Relaxed surfaces of In3Te2 (R-3m)

Miller indices refer to the conventional cell with roughly a = 4.3 Å, c = 223.9 Å. A slab's termination, or an adsorbate's site, needn't be the most stable one. Unless it was free, the lattice is the bulk crystal's, which may come from another functional.

A (0001) slab (24 In and 16 Te atoms), relaxed in RPBE:
40
Lattice="4.3312 0 0 -2.1656 3.7509 0 0 0 85.9092" pbc="T T F"
Te 0 0 4.497
In 2.166 1.25 5.999
In 0 2.501 8.206
Te 0 0 10.209
In 2.166 1.25 12.088
Te 0 2.501 13.977
In 0 0 15.908
Te 2.166 1.25 17.731
In 0 2.501 19.794
Te 0 0 22.017
In 2.166 1.25 23.729
In 0 2.501 25.904
Te 0 0 27.882
In 2.166 1.25 29.754
In 0 2.501 31.942
Te 0 0 33.845
In 2.166 1.25 35.79
In 0 2.501 38.002
Te 0 0 39.918
In 2.166 1.25 41.847
In 0 2.501 44.062
Te 0 0 45.991
In 2.166 1.25 47.908
In 0 2.501 50.119
Te 0 0 52.064
In 2.166 1.25 53.967
In 0 2.501 56.155
Te 0 0 58.027
In 2.166 1.25 60.005
In 0 2.501 62.181
Te 0 0 63.892
In 2.166 1.25 66.115
Te 0 2.501 68.179
In 0 0 70.001
Te 2.166 1.25 71.932
In 0 2.501 73.821
Te 0 0 75.7
In 2.166 1.25 77.703
In 0 2.501 79.911
Te 0 0 81.412

A (0001) slab with CO2H added as an adsorbate (1 C, 1 H, 72 In, 2 O and 48 Te atoms), relaxed in RPBE with the first 114 atoms held:
124
Lattice="0 7.5018 0 -6.4968 3.7509 0 0 0 85.9092" pbc="T T F"
Te 0 0 3.247
Te -2.166 3.751 3.247
Te -4.331 7.502 3.247
In -2.166 1.25 4.749
In -4.331 5.001 4.749
In 0 5.001 4.749
In -4.331 2.501 6.956
In 0 2.501 6.956
In -2.166 6.252 6.956
Te 0 0 8.959
Te -2.166 3.751 8.959
Te -4.331 7.502 8.959
In -2.166 1.25 10.838
In -4.331 5.001 10.838
In 0 5.001 10.838
Te -4.331 2.501 12.727
Te 0 2.501 12.727
Te -2.166 6.252 12.727
In 0 0 14.658
In -2.166 3.751 14.658
In -4.331 7.502 14.658
Te -2.166 1.25 16.481
Te -4.331 5.001 16.481
Te 0 5.001 16.481
In -4.331 2.501 18.544
In 0 2.501 18.544
In -2.166 6.252 18.544
Te 0 0 20.767
Te -2.166 3.751 20.767
Te -4.331 7.502 20.767
In -2.166 1.25 22.479
In -4.331 5.001 22.479
In 0 5.001 22.479
In -4.331 2.501 24.654
In 0 2.501 24.654
In -2.166 6.252 24.654
Te 0 0 26.632
Te -2.166 3.751 26.632
Te -4.331 7.502 26.632
In -2.166 1.25 28.504
In -4.331 5.001 28.504
In 0 5.001 28.504
In -4.331 2.501 30.692
In 0 2.501 30.692
In -2.166 6.252 30.692
Te 0 0 32.595
Te -2.166 3.751 32.595
Te -4.331 7.502 32.595
In -2.166 1.25 34.54
In -4.331 5.001 34.54
In 0 5.001 34.54
In -4.331 2.501 36.752
In 0 2.501 36.752
In -2.166 6.252 36.752
Te 0 0 38.668
Te -2.166 3.751 38.668
Te -4.331 7.502 38.668
In -2.166 1.25 40.597
In -4.331 5.001 40.597
In 0 5.001 40.597
In -4.331 2.501 42.812
In 0 2.501 42.812
In -2.166 6.252 42.812
Te 0 0 44.741
Te -2.166 3.751 44.741
Te -4.331 7.502 44.741
In -2.166 1.25 46.658
In -4.331 5.001 46.658
In 0 5.001 46.658
In -4.331 2.501 48.869
In 0 2.501 48.869
In -2.166 6.252 48.869
Te 0 0 50.814
Te -2.166 3.751 50.814
Te -4.331 7.502 50.814
In -2.166 1.25 52.717
In -4.331 5.001 52.717
In 0 5.001 52.717
In -4.331 2.501 54.905
In 0 2.501 54.905
In -2.166 6.252 54.905
Te 0 0 56.777
Te -2.166 3.751 56.777
Te -4.331 7.502 56.777
In -2.166 1.25 58.755
In -4.331 5.001 58.755
In 0 5.001 58.755
In -4.331 2.501 60.931
In 0 2.501 60.931
In -2.166 6.252 60.931
Te 0 0 62.642
Te -2.166 3.751 62.642
Te -4.331 7.502 62.642
In -2.166 1.25 64.865
In -4.331 5.001 64.865
In 0 5.001 64.865
Te -4.331 2.501 66.929
Te 0 2.501 66.929
Te -2.166 6.252 66.929
In 0 0 68.751
In -2.166 3.751 68.751
In -4.331 7.502 68.751
Te -2.166 1.25 70.682
Te -4.331 5.001 70.682
Te 0 5.001 70.682
In -4.331 2.501 72.571
In 0 2.501 72.571
In -2.166 6.252 72.571
Te 0 0 74.45
Te -2.166 3.751 74.45
Te -4.331 7.502 74.45
In -2.166 1.25 76.453
In -4.331 5.001 76.453
In 0 5.001 76.453
In -4.156 2.4 78.64
In -0.01 2.717 78.628
In -2.363 6.132 78.657
Te -0.013 0.023 80.005
Te -2.172 3.736 80.31
Te -4.349 7.491 80.318
H -5.576 5.491 82.15
C -6.487 3.803 82.31
O -5.899 4.882 82.849
O -0.475 6.652 82.927
